Relaxed structures: amorphous Y0.6Al0.4O1.29N0.14 on 4H-SiC

The learned potential PET-MAD made the insulator by melting and quenching. DFT then relaxed each cell, the stacks only partly.

A periodic stack with two interfaces, and hydrogen caps where the channel is cut (Al17C120H24N8O63Si120Y25), relaxed in r2SCAN:
377
Lattice="9.2284 5.328 0 -9.2284 5.328 0 0 0 46.7" pbc="T T T"
Si -6.115 5.339 0.018
Si 6.177 5.352 0.006
Si 4.592 8.001 -0.001
Si 4.598 2.67 0.165
C -3.087 1.786 0.645
C -0.022 1.768 0.589
C -4.603 4.434 0.634
C -1.506 4.435 0.579
C 1.558 4.424 0.589
C -7.676 4.46 0.607
C -3.083 7.083 0.639
C -0.001 7.11 0.578
C 3.057 7.099 0.595
C -1.539 9.754 0.616
C 3.066 1.77 0.674
C 4.626 4.467 0.653
Si -3.075 1.778 2.521
Si -0.006 1.774 2.498
Si 3.069 1.771 2.54
Si -7.687 4.442 2.505
Si -4.611 4.438 2.513
Si -1.531 4.438 2.493
Si 1.543 4.437 2.498
Si 4.616 4.451 2.536
Si -3.073 7.095 2.521
Si 0 7.104 2.488
Si 3.07 7.101 2.501
Si -1.538 9.764 2.507
C -1.538 0.888 3.142
C 1.538 0.888 3.142
C -6.152 3.552 3.142
C -3.076 3.552 3.142
C 0 3.552 3.142
C 3.076 3.552 3.142
C 6.152 3.552 3.142
C -4.614 6.216 3.142
C -1.538 6.216 3.142
C 1.538 6.216 3.142
C 4.614 6.216 3.142
C 0 8.88 3.142
Si -1.538 0.888 5.036
Si 1.538 0.888 5.036
Si -6.152 3.552 5.036
Si -3.076 3.552 5.036
Si 0 3.552 5.036
Si 3.076 3.552 5.036
Si 6.152 3.552 5.036
Si -4.614 6.216 5.036
Si -1.538 6.216 5.036
Si 1.538 6.216 5.036
Si 4.614 6.216 5.036
Si 0 8.88 5.036
C -3.076 1.776 5.666
C 0 1.776 5.666
C 3.076 1.776 5.666
C -7.69 4.44 5.666
C -4.614 4.44 5.666
C -1.538 4.44 5.666
C 1.538 4.44 5.666
C 4.614 4.44 5.666
C 7.69 4.44 5.666
C -3.076 7.104 5.666
C 0 7.104 5.666
C 3.076 7.104 5.666
Si -3.076 1.776 7.554
Si 0 1.776 7.554
Si 3.076 1.776 7.554
Si -7.69 4.44 7.554
Si -4.614 4.44 7.554
Si -1.538 4.44 7.554
Si 1.538 4.44 7.554
Si 4.614 4.44 7.554
Si 7.69 4.44 7.554
Si -3.076 7.104 7.554
Si 0 7.104 7.554
Si 3.076 7.104 7.554
C 0 0 8.178
C -4.614 2.664 8.178
C -1.538 2.664 8.178
C 1.538 2.664 8.178
C 4.614 2.664 8.178
C -6.152 5.328 8.178
C -3.076 5.328 8.178
C 0 5.328 8.178
C 3.076 5.328 8.178
C 6.152 5.328 8.178
C -1.538 7.992 8.178
C 1.538 7.992 8.178
Si 0 0 10.071
Si -4.614 2.664 10.071
Si -1.538 2.664 10.071
Si 1.538 2.664 10.071
Si 4.614 2.664 10.071
Si -6.152 5.328 10.071
Si -3.076 5.328 10.071
Si 0 5.328 10.071
Si 3.076 5.328 10.071
Si 6.152 5.328 10.071
Si -1.538 7.992 10.071
Si 1.538 7.992 10.071
C -3.076 1.776 10.702
C 0 1.776 10.702
C 3.076 1.776 10.702
C -7.69 4.44 10.702
C -4.614 4.44 10.702
C -1.538 4.44 10.702
C 1.538 4.44 10.702
C 4.614 4.44 10.702
C 7.69 4.44 10.702
C -3.076 7.104 10.702
C 0 7.104 10.702
C 3.076 7.104 10.702
H -3.076 1.776 11.772
H 0 1.776 11.772
H 3.076 1.776 11.772
H -7.69 4.44 11.772
H -4.614 4.44 11.772
H -1.538 4.44 11.772
H 1.538 4.44 11.772
H 4.614 4.44 11.772
H 7.69 4.44 11.772
H -3.076 7.104 11.772
H 0 7.104 11.772
H 3.076 7.104 11.772
H -3.076 1.776 15.632
H 0 1.776 15.632
H 3.076 1.776 15.632
H -7.69 4.44 15.632
H -4.614 4.44 15.632
H -1.538 4.44 15.632
H 1.538 4.44 15.632
H 4.614 4.44 15.632
H 7.69 4.44 15.632
H -3.076 7.104 15.632
H 0 7.104 15.632
H 3.076 7.104 15.632
C -3.076 1.776 16.702
C 0 1.776 16.702
C 3.076 1.776 16.702
C -7.69 4.44 16.702
C -4.614 4.44 16.702
C -1.538 4.44 16.702
C 1.538 4.44 16.702
C 4.614 4.44 16.702
C 7.69 4.44 16.702
C -3.076 7.104 16.702
C 0 7.104 16.702
C 3.076 7.104 16.702
Si 0 0 17.333
Si -4.614 2.664 17.333
Si -1.538 2.664 17.333
Si 1.538 2.664 17.333
Si 4.614 2.664 17.333
Si -6.152 5.328 17.333
Si -3.076 5.328 17.333
Si 0 5.328 17.333
Si 3.076 5.328 17.333
Si 6.152 5.328 17.333
Si -1.538 7.992 17.333
Si 1.538 7.992 17.333
C 0 0 19.227
C -4.614 2.664 19.227
C -1.538 2.664 19.227
C 1.538 2.664 19.227
C 4.614 2.664 19.227
C -6.152 5.328 19.227
C -3.076 5.328 19.227
C 0 5.328 19.227
C 3.076 5.328 19.227
C 6.152 5.328 19.227
C -1.538 7.992 19.227
C 1.538 7.992 19.227
Si -3.076 1.776 19.85
Si 0 1.776 19.85
Si 3.076 1.776 19.85
Si -7.69 4.44 19.85
Si -4.614 4.44 19.85
Si -1.538 4.44 19.85
Si 1.538 4.44 19.85
Si 4.614 4.44 19.85
Si 7.69 4.44 19.85
Si -3.076 7.104 19.85
Si 0 7.104 19.85
Si 3.076 7.104 19.85
C -3.076 1.776 21.738
C 0 1.776 21.738
C 3.076 1.776 21.738
C -7.69 4.44 21.738
C -4.614 4.44 21.738
C -1.538 4.44 21.738
C 1.538 4.44 21.738
C 4.614 4.44 21.738
C 7.69 4.44 21.738
C -3.076 7.104 21.738
C 0 7.104 21.738
C 3.076 7.104 21.738
Si -1.538 0.888 22.369
Si 1.538 0.888 22.369
Si -6.152 3.552 22.369
Si -3.076 3.552 22.369
Si 0 3.552 22.369
Si 3.076 3.552 22.369
Si 6.152 3.552 22.369
Si -4.614 6.216 22.369
Si -1.538 6.216 22.369
Si 1.538 6.216 22.369
Si 4.614 6.216 22.369
Si 0 8.88 22.369
C -1.538 0.888 24.262
C 1.538 0.888 24.262
C -6.152 3.552 24.262
C -3.076 3.552 24.262
C 0 3.552 24.262
C 3.076 3.552 24.262
C 6.152 3.552 24.262
C -4.614 6.216 24.262
C -1.538 6.216 24.262
C 1.538 6.216 24.262
C 4.614 6.216 24.262
C 0 8.88 24.262
Si -0.005 1.78 24.864
Si 3.074 1.775 24.895
Si -7.689 4.445 24.864
Si -4.613 4.441 24.908
Si -1.545 4.434 24.879
Si 1.54 4.439 24.898
Si 4.595 4.444 24.921
Si -3.071 7.108 24.911
Si 0.017 7.096 24.887
Si 3.08 7.103 24.912
Si 6.151 7.097 24.915
Si -1.539 9.765 24.882
C -0.018 1.788 26.724
C -7.695 4.473 26.729
C 3.068 1.772 26.796
C -1.569 4.42 26.759
C 1.522 4.428 26.78
C -4.608 4.45 26.829
C 4.551 4.45 26.826
C -3.052 7.124 26.835
C 0.061 7.075 26.775
C 3.086 7.127 26.812
C 6.152 7.075 26.836
C -1.53 9.757 26.758
Si -0.014 0.028 27.318
Si -1.53 2.65 27.391
Si 1.505 2.658 27.381
Si 4.591 2.677 27.415
Si 6.133 5.25 27.424
Si -6.167 5.328 27.4
Si -3.055 5.336 27.427
Si -0.028 5.272 27.369
Si -1.434 7.994 27.394
Si 1.573 8.059 27.376
Si -4.609 2.66 27.462
Si 2.984 5.371 27.54
O 0.087 0.149 28.956
O 1.385 2.565 29.005
O 6.13 5.071 29.034
O -0.209 5.152 28.999
O -1.161 7.942 28.997
O 1.59 8.345 29.025
O -4.532 2.716 29.109
O -1.419 2.653 29.079
O -6.25 5.251 29.086
O -2.955 5.333 29.112
O 2.669 5.533 29.132
O -4.669 7.927 29.064
Al -7.879 4.667 29.919
Al 0.053 1.796 30.151
Al -1.345 4.34 30.247
Y 0.884 6.618 30.223
Y -2.813 7.507 30.216
Y 6.088 6.724 30.329
Y -4.582 4.553 30.485
Y 2.95 2.36 30.594
O 1.464 0.852 30.969
O -1.186 0.858 31.126
O 0.002 3.396 31.154
O -2.765 3.557 31.192
O -1.212 5.939 31.268
O 0.657 9.029 31.368
N -4.388 6.572 31.708
Al -0.778 10.025 31.924
O -2.239 8.909 31.967
O 1.508 6.306 32.342
O 2.97 3.614 32.446
O 5.366 6.323 32.46
O -5.235 3.98 32.76
Y 5.092 4.303 33.043
Y 0.432 4.428 33.008
Y -2.055 6.676 33.23
Y -3.229 2.955 33.282
Al -5.038 5.741 33.273
Y 1.785 8.149 33.273
O 8.756 5.125 33.629
Al 2.648 2.754 33.946
O -1.607 4.563 33.913
O -6.608 6.304 33.888
O -0.249 7.757 34.277
N -3.796 6.162 34.58
O -2.766 8.796 34.725
Al -1.092 9.254 34.732
N 1.153 3.185 34.864
O 3.939 3.443 34.931
Y 0.831 0.97 35.251
O -3.409 2.694 35.431
O 2.391 7.781 35.397
Al -3.979 7.717 35.549
Y -2.754 4.759 36.041
O -0.327 9.764 36.215
Y 0.598 7.87 36.647
Y 4.11 7.667 36.666
Y 2.503 3.566 36.861
O -1.198 6.546 36.904
O -4.696 4.433 37.128
N -7.197 6.482 37.147
N -4.295 7.426 37.308
O 3.965 5.555 37.479
Al -5.399 5.999 37.573
O 0.921 4.558 37.983
Al -0.566 5.459 38.148
O -1.968 4.367 38.185
O 1.548 8.876 38.355
Al -7.613 5.326 38.538
Y -2.619 7.576 38.755
Al 4.568 5.278 39.102
O -5.982 5.57 39.275
O 5.792 4.068 39.58
N -0.24 6.585 39.62
Y -2.593 3.232 39.805
O 5.061 6.893 39.775
O -8.754 5.466 39.895
O 3.215 4.513 40.028
Y 1.082 4.789 40.317
O -3.692 6.612 40.345
O -0.488 2.947 40.421
Y 0.93 8.318 40.47
Al -5.044 5.494 40.759
Al 0.119 1.423 40.954
O -4.321 3.902 40.986
Y 4.398 3.031 41.124
Al 4.411 7.54 41.384
O 2.667 7.324 41.625
N -5.843 6.335 42.174
O 1.067 4.74 42.447
O 0.315 9.066 42.442
O 0.105 1.362 42.643
O 5.618 7.098 42.575
O 5.332 3.613 42.944
Y -7.58 5.297 43.551
Y 1.74 6.465 43.68
Y -1.487 9.531 43.697
Y 0.059 3.367 43.806
Y -4.365 6.453 43.922
Al 5.961 7.166 44.291
Al 4.712 4.367 44.431
O 1.507 2.514 45.045
O -1.738 2.596 44.99
O -3.047 5.284 45.047
O 0.213 5.3 45.002
O 3.218 5.256 44.964
N 6.11 5.416 44.956
O -1.678 7.966 45.031
O 1.575 8.101 45.021
O -0.037 10.546 45.04
O -6.001 5.46 45.075
O 4.631 7.951 45.075
O 4.506 2.806 45.224
Si 0.036 5.338 46.645
Si 1.544 2.627 46.679
Si -1.574 2.655 46.686
Si -3.057 5.299 46.665
Si 3.088 5.323 46.694
Si -1.565 7.969 46.663
Si 1.535 8.029 46.653
Si -0.007 10.636 46.684

A periodic stack with two interfaces, and hydrogen caps where the channel is cut (Al17C120H24N8O63Si120Y25), relaxed in r2SCAN:
377
Lattice="9.2284 5.328 0 -9.2284 5.328 0 0 0 45.1184" pbc="T T T"
Si -1.546 2.665 0.046
Si 3.04 5.367 0.003
Si 6.183 5.361 0.014
Si 4.622 7.946 0.014
Si -1.515 7.995 0.007
Si 1.531 8.037 0.071
C -0.003 1.777 0.605
C 3.07 1.817 0.59
C -4.655 4.44 0.577
C 1.535 4.444 0.611
C 7.677 4.434 0.648
C -7.718 4.473 0.643
C -1.542 4.461 0.599
C 4.604 4.482 0.577
C -3.097 7.111 0.556
C -3.069 1.786 0.674
C 0.005 7.122 0.66
C 3.062 7.119 0.652
Si -3.074 1.776 2.532
Si 0.003 1.773 2.497
Si 3.075 1.786 2.491
Si -7.698 4.446 2.52
Si -4.623 4.439 2.494
Si -1.536 4.446 2.5
Si 1.538 4.438 2.497
Si 4.609 4.447 2.495
Si -3.082 7.104 2.487
Si 0.001 7.105 2.522
Si 3.073 7.103 2.525
Si -1.538 9.767 2.517
C -1.538 0.888 3.142
C 1.538 0.888 3.142
C -6.152 3.552 3.142
C -3.076 3.552 3.142
C 0 3.552 3.142
C 3.076 3.552 3.142
C 6.152 3.552 3.142
C -4.614 6.216 3.142
C -1.538 6.216 3.142
C 1.538 6.216 3.142
C 4.614 6.216 3.142
C 0 8.88 3.142
Si -1.538 0.888 5.036
Si 1.538 0.888 5.036
Si -6.152 3.552 5.036
Si -3.076 3.552 5.036
Si 0 3.552 5.036
Si 3.076 3.552 5.036
Si 6.152 3.552 5.036
Si -4.614 6.216 5.036
Si -1.538 6.216 5.036
Si 1.538 6.216 5.036
Si 4.614 6.216 5.036
Si 0 8.88 5.036
C -3.076 1.776 5.666
C 0 1.776 5.666
C 3.076 1.776 5.666
C -7.69 4.44 5.666
C -4.614 4.44 5.666
C -1.538 4.44 5.666
C 1.538 4.44 5.666
C 4.614 4.44 5.666
C 7.69 4.44 5.666
C -3.076 7.104 5.666
C 0 7.104 5.666
C 3.076 7.104 5.666
Si -3.076 1.776 7.554
Si 0 1.776 7.554
Si 3.076 1.776 7.554
Si -7.69 4.44 7.554
Si -4.614 4.44 7.554
Si -1.538 4.44 7.554
Si 1.538 4.44 7.554
Si 4.614 4.44 7.554
Si 7.69 4.44 7.554
Si -3.076 7.104 7.554
Si 0 7.104 7.554
Si 3.076 7.104 7.554
C 0 0 8.178
C -4.614 2.664 8.178
C -1.538 2.664 8.178
C 1.538 2.664 8.178
C 4.614 2.664 8.178
C -6.152 5.328 8.178
C -3.076 5.328 8.178
C 0 5.328 8.178
C 3.076 5.328 8.178
C 6.152 5.328 8.178
C -1.538 7.992 8.178
C 1.538 7.992 8.178
Si 0 0 10.071
Si -4.614 2.664 10.071
Si -1.538 2.664 10.071
Si 1.538 2.664 10.071
Si 4.614 2.664 10.071
Si -6.152 5.328 10.071
Si -3.076 5.328 10.071
Si 0 5.328 10.071
Si 3.076 5.328 10.071
Si 6.152 5.328 10.071
Si -1.538 7.992 10.071
Si 1.538 7.992 10.071
C -3.076 1.776 10.702
C 0 1.776 10.702
C 3.076 1.776 10.702
C -7.69 4.44 10.702
C -4.614 4.44 10.702
C -1.538 4.44 10.702
C 1.538 4.44 10.702
C 4.614 4.44 10.702
C 7.69 4.44 10.702
C -3.076 7.104 10.702
C 0 7.104 10.702
C 3.076 7.104 10.702
H -3.076 1.776 11.772
H 0 1.776 11.772
H 3.076 1.776 11.772
H -7.69 4.44 11.772
H -4.614 4.44 11.772
H -1.538 4.44 11.772
H 1.538 4.44 11.772
H 4.614 4.44 11.772
H 7.69 4.44 11.772
H -3.076 7.104 11.772
H 0 7.104 11.772
H 3.076 7.104 11.772
H -3.076 1.776 15.632
H 0 1.776 15.632
H 3.076 1.776 15.632
H -7.69 4.44 15.632
H -4.614 4.44 15.632
H -1.538 4.44 15.632
H 1.538 4.44 15.632
H 4.614 4.44 15.632
H 7.69 4.44 15.632
H -3.076 7.104 15.632
H 0 7.104 15.632
H 3.076 7.104 15.632
C -3.076 1.776 16.702
C 0 1.776 16.702
C 3.076 1.776 16.702
C -7.69 4.44 16.702
C -4.614 4.44 16.702
C -1.538 4.44 16.702
C 1.538 4.44 16.702
C 4.614 4.44 16.702
C 7.69 4.44 16.702
C -3.076 7.104 16.702
C 0 7.104 16.702
C 3.076 7.104 16.702
Si 0 0 17.333
Si -4.614 2.664 17.333
Si -1.538 2.664 17.333
Si 1.538 2.664 17.333
Si 4.614 2.664 17.333
Si -6.152 5.328 17.333
Si -3.076 5.328 17.333
Si 0 5.328 17.333
Si 3.076 5.328 17.333
Si 6.152 5.328 17.333
Si -1.538 7.992 17.333
Si 1.538 7.992 17.333
C 0 0 19.227
C -4.614 2.664 19.227
C -1.538 2.664 19.227
C 1.538 2.664 19.227
C 4.614 2.664 19.227
C -6.152 5.328 19.227
C -3.076 5.328 19.227
C 0 5.328 19.227
C 3.076 5.328 19.227
C 6.152 5.328 19.227
C -1.538 7.992 19.227
C 1.538 7.992 19.227
Si -3.076 1.776 19.85
Si 0 1.776 19.85
Si 3.076 1.776 19.85
Si -7.69 4.44 19.85
Si -4.614 4.44 19.85
Si -1.538 4.44 19.85
Si 1.538 4.44 19.85
Si 4.614 4.44 19.85
Si 7.69 4.44 19.85
Si -3.076 7.104 19.85
Si 0 7.104 19.85
Si 3.076 7.104 19.85
C -3.076 1.776 21.738
C 0 1.776 21.738
C 3.076 1.776 21.738
C -7.69 4.44 21.738
C -4.614 4.44 21.738
C -1.538 4.44 21.738
C 1.538 4.44 21.738
C 4.614 4.44 21.738
C 7.69 4.44 21.738
C -3.076 7.104 21.738
C 0 7.104 21.738
C 3.076 7.104 21.738
Si -1.538 0.888 22.369
Si 1.538 0.888 22.369
Si -6.152 3.552 22.369
Si -3.076 3.552 22.369
Si 0 3.552 22.369
Si 3.076 3.552 22.369
Si 6.152 3.552 22.369
Si -4.614 6.216 22.369
Si -1.538 6.216 22.369
Si 1.538 6.216 22.369
Si 4.614 6.216 22.369
Si 0 8.88 22.369
C -1.538 0.888 24.262
C 1.538 0.888 24.262
C -6.152 3.552 24.262
C -3.076 3.552 24.262
C 0 3.552 24.262
C 3.076 3.552 24.262
C 6.152 3.552 24.262
C -4.614 6.216 24.262
C -1.538 6.216 24.262
C 1.538 6.216 24.262
C 4.614 6.216 24.262
C 0 8.88 24.262
Si 0.006 1.771 24.899
Si -4.619 4.434 24.882
Si -1.531 4.436 24.869
Si 1.536 4.44 24.901
Si 4.609 4.437 24.909
Si -6.159 7.096 24.901
Si -3.068 7.101 24.859
Si -0.002 7.101 24.863
Si 3.086 7.115 24.901
Si 6.154 7.095 24.908
Si -1.533 9.765 24.907
Si 1.534 9.764 24.903
C -1.522 4.424 26.748
C -0.008 7.079 26.73
C 0.026 1.758 26.791
C -4.612 4.428 26.776
C 1.536 4.449 26.791
C 4.601 4.416 26.822
C -6.156 7.07 26.81
C -3.048 7.08 26.755
C 3.104 7.138 26.815
C 6.174 7.074 26.817
C -1.528 9.746 26.81
C 1.525 9.74 26.791
Si -3.064 5.29 27.287
Si -4.601 7.937 27.333
Si -1.492 2.643 27.368
Si -4.554 2.671 27.442
Si 1.543 2.675 27.433
Si -0.002 5.33 27.411
Si 3.058 5.369 27.432
Si -1.504 7.97 27.359
Si 1.499 7.956 27.371
Si -6.172 5.273 27.454
Si 6.16 5.285 27.493
Si 0.006 10.641 27.476
O -1.476 2.823 29.007
O -3.032 5.28 29.006
O 3.017 5.518 29.04
O -4.43 7.731 29.001
O 1.3 7.785 29.001
O 0.002 0.003 29.096
O 1.57 2.737 29.073
O -4.349 2.865 29.13
O -6.231 5.118 29.077
O 6.164 5.168 29.092
O -0.076 5.459 29.057
O -1.532 7.756 29.077
Al -3.021 6.926 29.695
Al -2.843 3.605 29.771
Al 0.041 7.045 30.135
Y 3.704 3.912 30.192
Y 2.87 8.438 30.389
Y -7.598 6.21 30.567
Y 0.098 3.831 30.728
Y 7.612 4.648 30.725
O 0.179 8.506 31.228
O -2.119 3.811 31.323
O -2.812 7.05 31.369
O 2.168 2.942 31.517
O 0.124 5.885 31.543
N 5.175 4.328 31.701
N -0.235 0.639 31.925
N -6.687 4.548 32.023
O 3.332 7.008 31.97
Al 0.712 9.731 32.514
Al 4.387 5.668 32.647
Al -3.351 8.28 32.642
Y -1.895 5.617 32.979
O -1.887 8.981 33.235
Al 2.059 3.336 33.253
O 0.263 3.557 33.315
Y -1.571 2.008 33.368
Y -4.999 3.329 33.435
O 2.973 4.864 33.445
O 5.524 6.772 33.374
Y 1.426 6.474 33.611
O -3.802 7.003 33.759
O -2.851 3.942 33.923
O 0.538 9.191 34.197
O 2.647 2.24 34.468
N -0.643 6.624 34.542
Al -1.067 8.408 34.678
Al -5.09 6.712 34.882
O 2.879 7.664 34.917
O -5.202 4.94 35.159
O -1.273 1.522 35.485
Y -7.246 4.324 35.744
O 1.429 5.219 35.676
O 5.416 4.773 36.022
Y 0.613 2.935 36.094
Al -0.155 5.875 36.141
Y -3.155 3.935 36.153
Y 3.514 5.834 36.327
N -1.58 8.689 36.442
O -1.043 4.406 36.469
Al 6.72 5.988 36.478
O -4.558 7.215 36.576
O 1.768 1.025 36.683
O 5.438 7.262 36.653
Al -3.379 8.628 36.882
Al 3.07 1.917 37.519
O 2.902 3.647 37.583
O 1.294 8.949 37.675
O -0.085 6.544 37.832
Al -0.418 8.289 37.785
O 0.176 2.673 38.196
O 7.198 5.83 38.226
N -3.128 4.129 38.309
N 3.589 6.141 38.614
Y 0.481 0.607 38.74
O 5.482 3.632 38.651
Y -1.068 4.407 38.886
Al 3.73 4.329 39.02
O -6.307 6.404 39.029
Y 5.588 7.383 39.016
Y 2.215 7.632 39.334
O -0.719 9.155 39.296
Y -4.334 5.475 39.457
Al 6.817 4.487 39.584
O -5.287 3.48 40.204
O -2.207 5.725 40.612
O 6.007 5.87 40.61
O -1.416 2.917 40.662
O 3.39 3.763 40.663
O 0.577 0.466 40.941
O 1.261 7.118 41.174
O -2.321 9.016 41.244
O -4.869 6.153 41.416
Y 2.435 1.815 41.717
Y -1.464 1.128 42.021
Y -0.081 8.916 41.97
Y -3.039 7.162 42.144
Y 4.689 4.842 42.161
Y -1.362 4.408 42.255
Y -5.105 4.139 42.368
Al 1.513 6.393 42.772
O 1.501 2.668 43.41
O 4.598 2.873 43.39
O -3.153 5.217 43.427
N 0.124 5.462 43.383
O 2.97 5.531 43.425
O -1.575 2.658 43.526
O -6.369 5.423 43.472
O 6.261 5.445 43.504
O 4.653 7.817 43.512
O -1.442 7.964 43.491
O 1.556 8.036 43.521
O -0.139 10.553 43.465
Si 1.515 2.684 45.033
Si 4.59 2.717 45.057
Si -3.104 5.309 45.109
Si 9.19 5.322 45.099
Si -6.222 5.378 45.109
Si 0.02 5.362 45.069
